Relaxed surfaces of YAlTe3 (Ama2)

Miller indices refer to the conventional cell with roughly a = 4.3 Å, b = 23.0 Å, c = 7.0 Å. A slab's termination, or an adsorbate's site, needn't be the most stable one. Unless it was free, the lattice is the bulk crystal's, which may come from another functional.

A (010) slab (2 Al, 6 Te and 2 Y atoms), relaxed in r2SCAN+rVV10:
10
Lattice="4.2713 0 0 0 7.0963 0 0 0 23.8567" pbc="T T F"
Te 1.068 2.015 7.619
Te 3.203 5.576 8.572
Al 3.203 3.016 8.867
Y 1.068 0.044 9.992
Te 3.203 1.889 11.269
Te 1.068 5.437 12.588
Y 3.203 3.592 13.865
Al 1.068 6.564 14.99
Te 1.068 2.028 15.284
Te 3.203 5.563 16.237
